Relaxed point defects in P3CuSr4O12 (I-42d)

Each is one defect in a periodic cell, named by the atoms that it adds and removes. Nearby atoms may have rearranged, and its site needn't be the most stable one. Unless it was free, the lattice is the bulk crystal's, which may come from another functional.

One Sr vacancy (Cu4O48P12Sr15, charge -2), loosely relaxed in r2SCAN:
79
Lattice="10.3264 0 0 0 -10.3264 0 0 0 -10.6911" pbc="T T T"
Cu 5.134 -5.213 -10.683
O 7.129 -2.789 -10.645
Sr 7.289 -9.583 -10.172
Sr 3.131 -0.544 -10.218
O 0.87 -9.603 -9.842
O 9.409 -1.05 -9.846
O 5.486 -1.309 -9.546
O 5.108 -8.906 -9.358
P 4.009 -7.817 -9.364
P 6.326 -2.597 -9.357
O 5.46 -3.863 -9.155
O 4.651 -6.414 -9.139
O 9.423 -4.281 -8.894
O 1.025 -5.945 -8.605
Sr 3.071 -4.339 -8.556
Sr 7.177 -5.897 -8.514
O 3.113 -8.095 -8.152
O 7.155 -2.439 -8.075
O 2.789 -1.987 -7.964
Cu 5.202 -0.052 -7.988
O 7.653 -8.226 -7.948
P 10.316 -5.069 -7.906
Sr 0.696 -8.293 -7.778
Sr 9.525 -2.011 -7.549
O 0.775 -4.039 -7.056
O 9.381 -5.941 -7.038
O 9.005 -9.982 -6.912
O 1.338 -0.303 -6.895
P 7.781 -9.063 -6.672
P 2.594 -1.176 -6.683
O 6.493 -9.899 -6.459
O 3.871 -0.314 -6.467
O 6.041 -6.056 -6.195
O 4.228 -4.251 -6.23
Sr 4.327 -8.254 -5.891
Sr 5.869 -1.996 -5.828
O 1.849 -7.81 -5.535
O 8 -8.249 -5.399
O 2.424 -1.986 -5.393
Cu 10.319 -0.109 -5.424
P 5.121 -5.15 -5.349
O 8.221 -2.374 -5.298
Sr 1.936 -4.346 -4.783
Sr 8.369 -5.89 -4.702
O 4.194 -6.041 -4.497
O 6.008 -4.24 -4.473
O 9.918 -3.837 -4.214
P 1.233 -7.826 -4.129
O 0.265 -9.019 -3.997
O 0.44 -6.487 -3.98
P 9.063 -2.582 -4.029
O 9.938 -1.306 -3.845
O 4.664 -9.237 -3.641
O 5.933 -1.069 -3.507
Sr 8.333 -9.587 -3.178
Sr 1.925 -0.652 -3.149
O 2.259 -7.983 -3.031
O 8.227 -2.724 -2.752
P 5.216 -10.303 -2.688
O 7.809 -7.259 -2.625
O 2.502 -3.048 -2.631
Cu 0.518 -5.676 -2.256
Sr 4.34 -7.187 -2.159
Sr 5.873 -3.198 -2.155
O 4.08 -0.62 -1.875
O 6.23 -9.645 -1.738
O 6.367 -5.581 -1.536
O 3.79 -4.83 -1.516
P 7.699 -6.39 -1.363
O 8.882 -5.427 -1.328
P 2.634 -3.818 -1.308
O 1.306 -4.534 -0.969
O 9.354 -9.645 -0.92
O 0.887 -1.042 -0.903
Sr 9.501 -3.208 -0.557
O 2.992 -2.959 -0.095
O 3.317 -7.907 -0.017
O 7.584 -7.169 -0.05
P 10.304 -0.133 -0.04

One P vacancy (Cu4O48P11Sr16, charge -5), relaxed in r2SCAN:
79
Lattice="10.3264 0 0 0 -10.3264 0 0 0 -10.6911" pbc="T T T"
O 3.3 -7.346 -10.606
O 7.024 -2.983 -10.604
Sr 7.61 -9.536 -10.242
Sr 2.718 -0.791 -10.237
O 1.45 -9.247 -9.617
O 8.872 -1.081 -9.619
O 4.85 -8.967 -9.524
O 5.471 -1.364 -9.521
P 4.066 -7.666 -9.324
P 6.258 -2.664 -9.323
O 5.009 -6.448 -9.111
O 5.317 -3.883 -9.109
O 0.778 -6.157 -8.825
O 9.547 -4.17 -8.826
Sr 7.241 -5.734 -8.561
Sr 3.083 -4.591 -8.561
Cu 5.187 -10.321 -8.117
O 3.275 -7.673 -7.997
P 10.325 -5.163 -7.952
O 7.049 -2.656 -7.996
O 7.572 -8.158 -7.921
O 2.755 -2.168 -7.922
Sr 0.907 -8.449 -7.64
Sr 9.417 -1.878 -7.644
O 9.316 -5.923 -7.069
O 1.006 -4.402 -7.069
O 9.033 -9.825 -6.804
O 1.296 -0.499 -6.803
P 7.735 -9.004 -6.664
P 2.596 -1.32 -6.666
O 6.503 -9.954 -6.539
O 3.828 -0.37 -6.548
O 6.19 -5.899 -6.219
O 4.133 -4.429 -6.22
Sr 4.488 -8.319 -5.893
Sr 5.837 -2.008 -5.891
O 7.792 -8.199 -5.362
O 2.54 -2.124 -5.362
O 2.125 -7.789 -5.331
P 5.161 -5.164 -5.346
O 8.202 -2.543 -5.328
Cu 10.323 -0.013 -5.345
Sr 8.318 -5.833 -4.8
Sr 2.005 -4.489 -4.8
O 4.426 -6.193 -4.472
O 5.896 -4.136 -4.472
O 0.368 -6.505 -4.15
O 9.958 -3.827 -4.142
P 1.32 -7.735 -4.029
P 9.005 -2.598 -4.024
O 0.501 -9.035 -3.891
O 9.821 -1.296 -3.883
O 4.403 -9.318 -3.624
O 5.922 -1.009 -3.624
Sr 8.448 -9.415 -3.05
Sr 1.875 -0.911 -3.047
O 2.167 -7.572 -2.773
O 8.155 -2.761 -2.77
O 7.668 -7.048 -2.697
O 2.656 -3.276 -2.696
P 5.163 0 -2.74
Cu 0.006 -5.187 -2.573
Sr 4.591 -7.242 -2.132
Sr 5.732 -3.084 -2.129
O 6.157 -9.548 -1.868
O 4.168 -0.776 -1.866
O 6.443 -5.316 -1.581
O 3.875 -5.012 -1.581
P 7.661 -6.258 -1.369
P 2.661 -4.065 -1.367
O 8.961 -5.472 -1.17
O 1.358 -4.846 -1.165
O 9.247 -8.872 -1.076
O 1.081 -1.454 -1.073
Sr 0.791 -7.609 -0.452
Sr 9.536 -2.719 -0.455
O 7.342 -7.025 -0.087
O 2.987 -3.3 -0.087
Cu 5.158 -5.165 0

One interstitial O atom (Cu4O49P12Sr16, charge -2), loosely relaxed in r2SCAN:
81
Lattice="10.3264 0 0 0 -10.3264 0 0 0 -10.6911" pbc="T T T"
P 10.304 -10.311 -10.633
O 3.108 -7.695 -10.649
O 2.701 -3.186 -10.609
O 7.2 -2.688 -10.645
Sr 3.149 -0.722 -10.247
Sr 7.156 -9.569 -10.147
O 0.82 -9.35 -9.771
O 9.411 -0.905 -9.777
O 5.507 -1.304 -9.491
O 4.801 -9.024 -9.415
P 3.931 -7.744 -9.356
P 6.389 -2.579 -9.356
O 4.796 -6.461 -9.295
O 5.503 -3.85 -9.217
O 0.819 -6.136 -8.948
O 9.416 -4.25 -8.941
Sr 7.152 -5.916 -8.569
Sr 3.148 -4.437 -8.473
O 3.104 -7.799 -8.066
P 10.306 -5.172 -8.086
O 7.2 -2.471 -8.067
O 2.696 -1.97 -8.109
O 7.614 -8.319 -7.961
Cu 5.134 -0.14 -7.917
Sr 0.7 -8.227 -7.496
Sr 9.567 -2.068 -7.467
O 9.373 -6.035 -7.199
O 0.923 -4.314 -7.237
O 1.268 -0.2 -7.07
O 8.958 -10.055 -6.84
P 2.424 -1.193 -6.82
P 7.737 -9.128 -6.659
O 6.42 -9.926 -6.443
O 3.719 -0.432 -6.418
O 6.064 -6.294 -6.331
O 4.393 -4.391 -6.321
Sr 4.404 -8.341 -5.863
O 1.935 -2.08 -5.691
Sr 5.811 -2.035 -5.635
P 5.291 -5.291 -5.451
O 7.976 -8.297 -5.397
Cu 0.066 -0.009 -5.357
O 2.079 -7.898 -5.297
O 8.328 -2.411 -5.287
Sr 8.418 -5.918 -4.867
O 6.328 -4.463 -4.681
Sr 2.4 -4.188 -4.619
O 4.384 -6.098 -4.491
O 0.39 -6.481 -4.169
O 10.034 -3.854 -4.204
P 1.262 -7.744 -4.01
O 4.137 -2.577 -4.021
P 9.167 -2.58 -4.013
O 0.403 -9.016 -3.846
O 10.034 -1.307 -3.82
O 4.387 -9.388 -3.532
Sr 2.397 -0.98 -3.398
O 6.328 -0.698 -3.349
Sr 8.416 -9.568 -3.157
O 2.082 -7.587 -2.725
Cu 0.072 -5.146 -2.664
O 8.326 -2.75 -2.74
P 5.295 -10.197 -2.573
O 7.974 -7.187 -2.625
Sr 5.803 -3.129 -2.397
O 1.935 -3.078 -2.335
Sr 4.402 -7.133 -2.163
O 6.063 -9.189 -1.694
O 4.393 -0.769 -1.706
O 6.419 -5.557 -1.575
O 3.721 -4.727 -1.603
P 7.737 -6.355 -1.362
O 8.959 -5.43 -1.184
P 2.426 -3.964 -1.206
O 1.27 -4.956 -0.95
O 9.375 -9.448 -0.832
O 0.922 -0.847 -0.784
Sr 9.569 -3.09 -0.56
Sr 0.703 -7.258 -0.531
O 7.611 -7.167 -0.062
Cu 5.138 -5.019 -0.098

One interstitial Sr atom (Cu4O48P12Sr17, charge +2), loosely relaxed in r2SCAN:
81
Lattice="10.3264 0 0 0 -10.3264 0 0 0 -10.6911" pbc="T T T"
O 7.203 -2.595 -10.655
Cu 5.121 -5.218 -10.608
Sr 7.226 -9.684 -10.204
Sr 3.109 -0.602 -10.236
O 0.939 -9.379 -10.024
O 9.49 -0.831 -9.756
O 5.069 -8.779 -9.439
P 3.888 -7.796 -9.373
O 5.352 -1.466 -9.447
P 6.424 -2.583 -9.341
O 5.714 -3.957 -9.141
O 4.377 -6.366 -8.954
O 9.832 -4.115 -8.972
O 0.864 -6.282 -8.757
Sr 3.281 -3.938 -8.68
Sr 7.082 -6.09 -8.54
O 2.948 -8.279 -8.254
Cu 5.086 -10.307 -8.104
O 7.273 -2.347 -8.093
O 7.882 -8.384 -7.966
P 0.075 -5.162 -8.023
O 2.625 -1.832 -7.984
Sr 0.34 -8.611 -7.831
Sr 9.625 -2.031 -7.479
O 9.271 -5.816 -7.217
O 1.123 -4.485 -7.083
Sr 2.673 -6.446 -6.804
O 1.306 -0.199 -6.777
O 6.491 -10.048 -6.657
P 7.77 -9.198 -6.666
P 2.571 -1.066 -6.66
O 9.009 -10.101 -6.647
O 3.892 -0.285 -6.498
O 4.175 -4.374 -6.289
O 6.098 -6.05 -6.223
Sr 5.949 -2.035 -5.876
Sr 4.814 -8.6 -5.513
O 7.715 -8.335 -5.397
P 5.135 -5.196 -5.38
O 2.45 -1.924 -5.399
O 8.282 -2.392 -5.282
Cu 0.099 -10.325 -5.216
O 2.205 -8.116 -5.209
Sr 8.347 -5.932 -4.867
Sr 1.984 -4.112 -4.671
O 4.216 -6.178 -4.605
O 5.922 -4.256 -4.471
O 0.596 -6.395 -4.399
O 9.927 -3.872 -4.193
P 1.305 -7.735 -4.016
P 9.087 -2.577 -3.996
O 0.291 -8.876 -3.804
O 10.012 -1.35 -3.786
O 6.006 -0.846 -3.606
O 4.224 -9.397 -3.335
Sr 8.309 -9.602 -3.169
Sr 2.044 -0.665 -3.128
O 2.061 -7.536 -2.704
Cu 10.312 -5.267 -2.738
O 8.251 -2.728 -2.727
O 7.8 -7.189 -2.649
O 2.51 -3.036 -2.618
P 5.186 -0.025 -2.588
Sr 4.454 -7.132 -2.159
Sr 5.903 -3.142 -2.142
O 6.146 -9.5 -1.748
O 4.333 -0.968 -1.731
O 3.849 -4.773 -1.454
O 6.469 -5.514 -1.397
P 7.743 -6.406 -1.33
P 2.592 -3.868 -1.338
O 9.039 -5.55 -1.217
O 1.314 -4.732 -1.204
O 9.36 -9.507 -0.936
O 0.859 -0.966 -0.918
Sr 9.582 -3.123 -0.553
Sr 0.803 -7.138 -0.539
O 3.223 -7.74 -0.053
O 7.655 -7.253 -0.055
O 2.718 -2.998 -0.09
P 10.319 -0.016 -0.081

One interstitial Cu atom (Cu5O48P12Sr16, charge +1), loosely relaxed in r2SCAN:
81
Lattice="10.3264 0 0 0 -10.3264 0 0 0 -10.6911" pbc="T T T"
O 7.196 -2.774 -10.651
O 3.098 -7.525 -10.603
Sr 7.189 -9.568 -10.186
Sr 3.151 -0.76 -10.209
O 0.896 -9.398 -9.839
O 9.456 -0.909 -9.819
O 4.8 -8.989 -9.572
O 5.535 -1.289 -9.573
P 3.952 -7.719 -9.357
P 6.379 -2.571 -9.375
O 5.472 -3.815 -9.167
O 4.811 -6.457 -9.135
O 0.959 -6.045 -8.861
O 9.413 -4.303 -8.892
Sr 3.093 -4.349 -8.641
Sr 7.214 -5.836 -8.538
Cu 5.086 -10.304 -8.08
O 3.12 -7.945 -8.058
O 7.213 -2.423 -8.101
O 7.623 -8.252 -7.978
P 0.014 -5.165 -8.011
O 2.81 -2.042 -7.959
Sr 0.68 -8.37 -7.591
Sr 9.55 -2.021 -7.524
O 0.873 -4.211 -7.152
O 9.474 -6.103 -7.146
O 1.338 -0.365 -6.891
O 9.075 -9.903 -6.83
O 6.551 -10.087 -6.669
P 7.75 -9.117 -6.726
Cu 3.058 -6.605 -6.666
P 2.618 -1.211 -6.691
O 3.887 -0.341 -6.508
O 6.358 -5.428 -6.217
O 3.869 -4.949 -6.183
Sr 5.937 -2.022 -5.919
Sr 4.771 -8.638 -5.55
O 7.699 -8.329 -5.403
O 2.482 -2.011 -5.396
O 2.19 -7.903 -5.304
P 5.155 -5.194 -5.3
O 8.248 -2.375 -5.28
Cu 0.065 -0.036 -5.34
Sr 8.391 -6.011 -4.854
Sr 1.881 -4.249 -4.792
O 5.366 -3.938 -4.459
O 4.919 -6.424 -4.423
O 0.46 -6.436 -4.268
O 9.846 -3.884 -4.16
P 1.312 -7.711 -4.036
P 9.059 -2.558 -3.995
O 0.413 -8.965 -3.892
O 10.016 -1.344 -3.847
O 6.035 -0.794 -3.632
O 4.16 -9.44 -3.352
Sr 8.339 -9.607 -3.15
Sr 2.041 -0.745 -3.134
O 2.093 -7.534 -2.74
Cu 10.301 -5.208 -2.676
O 8.237 -2.632 -2.708
O 7.93 -7.222 -2.619
O 2.378 -3.108 -2.616
P 5.173 -0.021 -2.615
Sr 5.86 -3.123 -2.17
Sr 4.463 -7.19 -2.076
O 6.098 -9.456 -1.77
O 4.355 -1.007 -1.763
O 6.479 -5.508 -1.551
O 3.829 -4.803 -1.514
P 7.744 -6.387 -1.346
P 2.553 -3.94 -1.345
O 9.013 -5.517 -1.155
O 1.291 -4.819 -1.164
O 9.41 -9.439 -0.874
O 0.92 -0.877 -0.878
Sr 0.746 -7.169 -0.508
Sr 9.559 -3.147 -0.512
O 7.559 -7.195 -0.061
O 2.693 -3.105 -0.069
P 0.006 -10.321 -0.009
Cu 5.209 -5.122 -0.001

O in place of one Cu atom (Cu3O49P12Sr16, charge -1), loosely relaxed in r2SCAN:
80
Lattice="10.3264 0 0 0 -10.3264 0 0 0 -10.6911" pbc="T T T"
P 10.26 -10.32 -10.672
Cu 5.196 -5.113 -10.687
O 3.13 -7.59 -10.609
O 7.206 -2.73 -10.614
Sr 7.128 -9.648 -10.305
Sr 3.084 -0.826 -10.061
O 0.703 -9.253 -9.87
O 9.441 -0.918 -9.74
O 4.767 -9.079 -9.516
O 5.542 -1.322 -9.467
P 3.97 -7.762 -9.341
P 6.421 -2.586 -9.305
O 4.9 -6.529 -9.223
O 5.567 -3.876 -9.129
O 0.914 -6.095 -8.893
O 9.482 -4.232 -8.895
Sr 7.249 -5.868 -8.601
Sr 3.198 -4.605 -8.475
O 7.312 -8.275 -8.041
O 3.18 -7.834 -8.025
P 0.023 -5.174 -8.037
O 7.265 -2.438 -8.033
Cu 5.096 -0.017 -7.967
O 3.232 -2.32 -7.803
O 1.626 -0.487 -7.592
Sr 0.811 -8.435 -7.419
Sr 9.683 -1.898 -7.307
O 9.409 -6.058 -7.185
O 8.957 -9.748 -7.1
O 0.938 -4.299 -7.15
P 2.666 -1.304 -6.819
P 7.583 -8.978 -6.734
O 6.481 -9.996 -6.428
O 3.867 -0.41 -6.379
O 6.177 -5.877 -6.33
O 4.114 -4.436 -6.074
O 9.712 -10.103 -5.852
Sr 5.908 -2.074 -5.874
Sr 4.371 -8.377 -5.782
O 7.824 -8.15 -5.499
O 2.071 -1.926 -5.547
P 5.217 -5.212 -5.33
O 2.026 -7.968 -5.226
O 8.263 -2.319 -5.183
Sr 8.321 -5.823 -4.867
Sr 1.943 -4.35 -4.821
O 6.029 -4.217 -4.477
O 4.583 -6.288 -4.441
O 0.33 -6.457 -4.243
O 9.931 -3.848 -4.218
P 1.292 -7.636 -3.914
P 9.057 -2.593 -3.899
O 5.842 -1.033 -3.579
O 4.181 -9.425 -3.482
O 9.928 -1.401 -3.513
Sr 8.523 -9.569 -3.408
O 0.549 -8.862 -3.383
Sr 1.91 -0.712 -3.214
O 2.213 -7.142 -2.798
O 7.931 -7.182 -2.673
Cu 10.306 -5.129 -2.682
O 8.183 -2.94 -2.691
P 5.102 -0.037 -2.666
O 2.516 -3.096 -2.611
Sr 5.84 -3.157 -2.157
Sr 4.528 -7.203 -2.128
O 6.139 -9.491 -1.929
O 4.218 -0.832 -1.686
O 6.505 -5.513 -1.515
O 3.85 -4.849 -1.496
P 7.771 -6.402 -1.365
P 2.604 -3.938 -1.327
O 1.29 -4.743 -1.178
O 9.04 -5.54 -1.127
O 9.284 -9.62 -0.943
O 0.947 -0.869 -0.757
Sr 0.792 -7.159 -0.556
Sr 9.568 -3.105 -0.48
O 7.584 -7.261 -0.109
O 2.782 -3.161 -0.019

O in place of one P atom (Cu4O49P11Sr16, charge -3), loosely relaxed in r2SCAN:
80
Lattice="10.3264 0 0 0 -10.3264 0 0 0 -10.6911" pbc="T T T"
Cu 5.162 -5.241 -10.686
O 7.097 -3.153 -10.586
Sr 2.754 -0.773 -10.356
O 10.066 -9.535 -10.313
Sr 7.397 -9.61 -10.063
O 1.097 -9.075 -9.949
O 5.611 -1.418 -9.568
O 8.71 -1.159 -9.581
O 4.964 -9.042 -9.482
P 4.042 -7.82 -9.358
P 6.332 -2.759 -9.324
O 4.833 -6.515 -9.087
O 5.321 -3.936 -9.144
O 0.92 -6.062 -8.91
O 9.539 -4.197 -8.791
Sr 7.202 -5.79 -8.523
Sr 3.097 -4.464 -8.534
O 3.131 -8.016 -8.133
Cu 5.001 -0.235 -8.124
P 0.054 -5.179 -7.978
O 7.057 -2.795 -7.962
O 2.623 -2.09 -8.022
O 7.48 -8.174 -7.815
Sr 0.705 -8.319 -7.656
Sr 9.373 -1.915 -7.596
O 9.439 -6.097 -7.16
O 1.012 -4.424 -7.044
O 1.287 -0.329 -6.918
O 9.007 -9.839 -6.807
P 2.498 -1.273 -6.735
P 7.679 -9.074 -6.598
O 6.472 -10.041 -6.513
O 3.807 -0.442 -6.545
O 6.157 -5.978 -6.23
O 4.224 -4.318 -6.171
Sr 4.432 -8.362 -5.937
Sr 5.83 -2.066 -5.851
O 2.315 -2.096 -5.462
Cu 0.045 -10.242 -5.366
O 2.044 -7.785 -5.394
O 7.765 -8.323 -5.256
P 5.191 -5.184 -5.335
O 8.187 -2.448 -5.313
Sr 8.334 -5.941 -4.818
Sr 2.023 -4.473 -4.799
O 4.361 -6.183 -4.512
O 6.025 -4.261 -4.43
O 9.938 -3.78 -4.194
P 1.288 -7.681 -4.061
O 0.359 -6.444 -4.148
P 9.018 -2.526 -4.037
O 0.465 -8.976 -3.855
O 9.873 -1.245 -3.922
O 4.461 -9.337 -3.647
O 5.905 -1.079 -3.562
Sr 1.932 -0.873 -3.097
Sr 8.508 -9.543 -2.993
O 2.185 -7.504 -2.837
O 2.839 -3.22 -2.741
O 8.215 -2.657 -2.743
P 5.191 -0.009 -2.721
O 7.953 -7.183 -2.57
Cu 10.154 -4.845 -2.574
Sr 4.59 -7.268 -2.206
Sr 5.832 -3.166 -2.108
O 6.23 -9.558 -1.881
O 4.168 -0.689 -1.807
O 6.507 -5.491 -1.568
O 3.848 -5.066 -1.529
P 2.737 -3.982 -1.406
P 7.776 -6.343 -1.291
O 1.361 -4.656 -1.257
O 9.05 -5.494 -1.076
O 1.079 -1.383 -1.106
O 9.594 -8.875 -0.871
Sr 0.942 -7.047 -0.613
Sr 9.562 -2.723 -0.4
O 3.068 -3.212 -0.134
O 3.305 -7.651 0.001
O 7.5 -7.119 -0.004

O in place of one P atom (Cu4O49P11Sr16, charge -2, atomic moments summing to 0.9 μB), loosely relaxed in r2SCAN:
80
Lattice="10.3264 0 0 0 -10.3264 0 0 0 -10.6911" pbc="T T T"
O 3.243 -7.681 -10.677
Cu 5.193 -5.221 -10.685
O 7.149 -2.973 -10.616
Sr 2.764 -0.798 -10.324
O 9.871 -9.28 -10.196
Sr 7.274 -9.588 -10.118
O 0.945 -9.182 -9.871
O 8.882 -1.083 -9.693
O 5.555 -1.375 -9.584
O 4.928 -9.03 -9.477
P 4.005 -7.807 -9.355
P 6.348 -2.679 -9.349
O 4.809 -6.5 -9.124
O 5.421 -3.909 -9.14
O 0.927 -6.047 -8.899
O 9.509 -4.2 -8.819
Sr 7.207 -5.85 -8.535
Sr 3.133 -4.436 -8.525
O 3.118 -7.989 -8.114
Cu 4.974 -0.203 -8.102
P 0.043 -5.159 -7.992
O 7.137 -2.595 -8.031
O 2.634 -2.077 -7.993
O 7.492 -8.216 -7.862
Sr 0.715 -8.279 -7.566
Sr 9.497 -1.961 -7.553
O 9.438 -6.079 -7.164
O 0.98 -4.361 -7.071
O 1.295 -0.318 -6.899
O 9.015 -9.887 -6.843
P 2.511 -1.258 -6.706
P 7.693 -9.101 -6.633
O 6.477 -10.049 -6.522
O 3.819 -0.432 -6.511
O 6.136 -6.003 -6.246
O 4.244 -4.295 -6.186
Sr 4.439 -8.36 -5.911
Sr 5.868 -2.055 -5.847
Cu 0.035 -10.272 -5.353
O 2.049 -7.821 -5.356
O 2.308 -2.078 -5.436
O 7.803 -8.33 -5.305
P 5.192 -5.182 -5.348
O 8.243 -2.486 -5.344
Sr 8.324 -5.938 -4.842
Sr 2.043 -4.456 -4.807
O 4.342 -6.157 -4.516
O 6.051 -4.272 -4.45
O 0.367 -6.442 -4.159
O 9.984 -3.797 -4.191
P 1.273 -7.698 -4.038
P 9.044 -2.565 -4.044
O 9.865 -1.261 -3.903
O 0.416 -8.974 -3.843
O 4.455 -9.336 -3.619
O 5.967 -1.036 -3.547
Sr 1.907 -0.865 -3.06
Sr 8.443 -9.556 -3.041
O 2.146 -7.533 -2.796
O 8.222 -2.726 -2.768
O 2.798 -3.218 -2.713
P 5.193 -0.007 -2.702
O 7.92 -7.18 -2.608
Cu 10.208 -5.005 -2.633
Sr 4.55 -7.252 -2.204
Sr 5.835 -3.165 -2.137
O 6.201 -9.54 -1.834
O 4.178 -0.73 -1.813
O 6.511 -5.488 -1.534
O 3.853 -5.052 -1.519
P 2.724 -3.992 -1.386
P 7.774 -6.362 -1.314
O 1.353 -4.685 -1.233
O 9.054 -5.521 -1.1
O 1.051 -1.394 -1.048
O 9.642 -9.033 -0.903
Sr 0.895 -7.092 -0.561
Sr 9.641 -2.869 -0.496
O 3.05 -3.227 -0.106
O 7.532 -7.172 -0.04

O in place of one P atom (Cu4O49P11Sr16, charge -4, atomic moments summing to 0.9 μB), loosely relaxed in r2SCAN:
80
Lattice="10.3264 0 0 0 -10.3264 0 0 0 -10.6911" pbc="T T T"
O 3.438 -7.278 -10.636
O 7.098 -3.018 -10.593
Sr 2.793 -0.929 -10.374
O 9.54 -8.512 -10.129
Sr 7.373 -9.629 -10.014
O 1.752 -9.236 -9.805
O 5.63 -1.281 -9.551
O 8.872 -1.078 -9.532
O 4.891 -8.935 -9.438
P 4.116 -7.618 -9.303
P 6.288 -2.663 -9.347
O 5.196 -3.75 -9.245
O 5.055 -6.404 -9.054
O 0.913 -6.068 -8.915
O 9.547 -4.194 -8.783
Sr 7.33 -5.81 -8.581
Sr 3.096 -4.622 -8.511
Cu 4.845 -0.115 -8.135
O 3.234 -7.624 -8.039
P 0.061 -5.197 -7.979
O 7.019 -2.761 -7.994
O 2.691 -2.184 -7.981
Sr 0.756 -8.484 -7.913
O 7.407 -8.156 -7.76
Sr 9.375 -1.933 -7.553
O 9.429 -6.099 -7.165
O 1.001 -4.441 -7.024
O 1.237 -0.479 -6.904
O 8.981 -9.839 -6.819
P 2.5 -1.348 -6.722
P 7.649 -9.094 -6.585
O 6.463 -10.087 -6.528
O 3.762 -0.438 -6.536
O 6.266 -5.849 -6.216
O 4.178 -4.402 -6.192
Sr 4.456 -8.375 -5.921
Sr 5.807 -2.073 -5.893
Cu 0.03 -10.148 -5.406
O 2.083 -7.975 -5.392
O 2.382 -2.151 -5.427
P 5.205 -5.169 -5.338
O 8.179 -2.557 -5.287
O 7.719 -8.377 -5.223
Sr 8.399 -6.006 -4.844
Sr 1.992 -4.515 -4.757
O 4.456 -6.241 -4.523
O 5.905 -4.166 -4.41
O 0.441 -6.524 -4.206
P 1.334 -7.776 -4.073
O 9.915 -3.85 -4.089
P 9.036 -2.553 -4.023
O 9.925 -1.299 -4.025
O 0.441 -9.025 -3.813
O 4.455 -9.347 -3.59
O 5.976 -1.032 -3.638
Sr 1.958 -0.838 -3.159
Sr 8.505 -9.586 -2.934
O 2.25 -7.64 -2.859
O 7.818 -7.202 -2.661
O 2.622 -3.216 -2.699
O 8.257 -2.556 -2.707
P 5.22 -0.045 -2.733
Cu 10.001 -4.917 -2.472
Sr 4.655 -7.22 -2.179
Sr 5.875 -3.103 -2.145
O 4.231 -0.846 -1.868
O 6.227 -9.625 -1.839
O 6.602 -5.353 -1.634
O 4.009 -4.877 -1.597
O 1.486 -5.111 -1.545
P 2.652 -4.127 -1.459
P 7.71 -6.396 -1.348
O 1.002 -1.198 -1.176
O 9.065 -5.739 -1.007
O 9.361 -8.945 -0.774
Sr 1.034 -7.41 -0.556
Sr 9.595 -2.605 -0.355
O 7.204 -7.187 -0.151
O 2.628 -3.44 -0.097
Cu 5.239 -5.178 -0.008

Sr in place of one O atom (Cu4O47P12Sr17, charge +2), loosely relaxed in r2SCAN:
80
Lattice="10.3264 0 0 0 -10.3264 0 0 0 -10.6911" pbc="T T T"
O 7.162 -2.538 -10.635
O 0.458 -8.874 -10.438
Cu 4.917 -5.509 -10.444
Sr 7.146 -9.706 -10.229
Sr 3.253 -0.744 -10.098
O 4.888 -9.066 -9.602
O 9.704 -0.728 -9.64
P 3.928 -7.832 -9.363
P 6.431 -2.599 -9.282
O 5.464 -1.393 -9.284
O 5.674 -3.94 -9.146
O 9.597 -4.218 -8.899
O 4.807 -6.622 -8.812
O 1.155 -5.941 -8.756
Sr 7.257 -5.962 -8.493
Sr 3.285 -4.264 -8.372
O 3.041 -8.272 -8.153
O 7.353 -2.458 -8.066
Cu 5.27 -10.16 -7.957
O 7.798 -8.345 -7.96
P 0.131 -5.084 -7.967
O 2.716 -1.969 -7.95
Sr 0.627 -8.305 -7.636
Sr 9.712 -1.993 -7.444
O 9.536 -6.043 -7.182
O 0.942 -4.172 -7.032
O 1.415 -0.221 -6.83
O 9.091 -10.029 -6.679
P 7.851 -9.1 -6.627
P 2.633 -1.164 -6.648
O 6.554 -9.93 -6.425
O 3.951 -0.385 -6.446
O 6.174 -5.97 -6.205
O 4.357 -4.177 -6.148
Sr 4.354 -8.272 -5.93
Sr 5.955 -2.047 -5.929
O 8.002 -8.245 -5.361
O 2.417 -2.019 -5.394
Cu 0.222 -10.229 -5.265
O 1.99 -7.683 -5.271
P 5.258 -5.116 -5.314
O 8.357 -2.318 -5.237
Sr 8.342 -5.85 -4.898
Sr 2.112 -4.387 -4.831
O 4.325 -6.056 -4.518
O 6.131 -4.253 -4.385
O 9.944 -3.947 -4.158
P 9.195 -2.614 -3.986
P 1.309 -7.719 -3.923
O 0.223 -6.59 -3.864
O 10.19 -1.437 -3.828
O 0.532 -9.061 -3.685
Sr 8.102 -10.215 -3.608
O 4.233 -9.393 -3.561
O 5.887 -0.991 -3.628
Sr 2.149 -0.838 -3.131
P 5.146 -10.303 -2.72
O 2.165 -7.527 -2.66
O 7.521 -6.874 -2.678
O 8.318 -2.612 -2.723
Cu 0.226 -5.084 -2.562
O 2.928 -3.244 -2.628
Sr 4.73 -7.174 -2.378
Sr 5.856 -3.038 -2.121
O 6.204 -9.443 -2
Sr 9.625 -7.877 -1.82
O 4.305 -0.779 -1.718
P 7.54 -6.136 -1.313
P 2.714 -3.919 -1.275
O 9.125 -10.113 -1.166
O 6.267 -5.299 -1.229
O 8.848 -5.327 -1.232
O 3.527 -5.247 -1.248
O 1.217 -4.325 -1.087
O 1.092 -0.782 -0.786
Sr 9.476 -2.998 -0.436
Sr 1.763 -6.712 -0.253
O 7.599 -7.185 -0.179
P 10.29 -10.3 -0.14
O 3.138 -3.1 -0.071
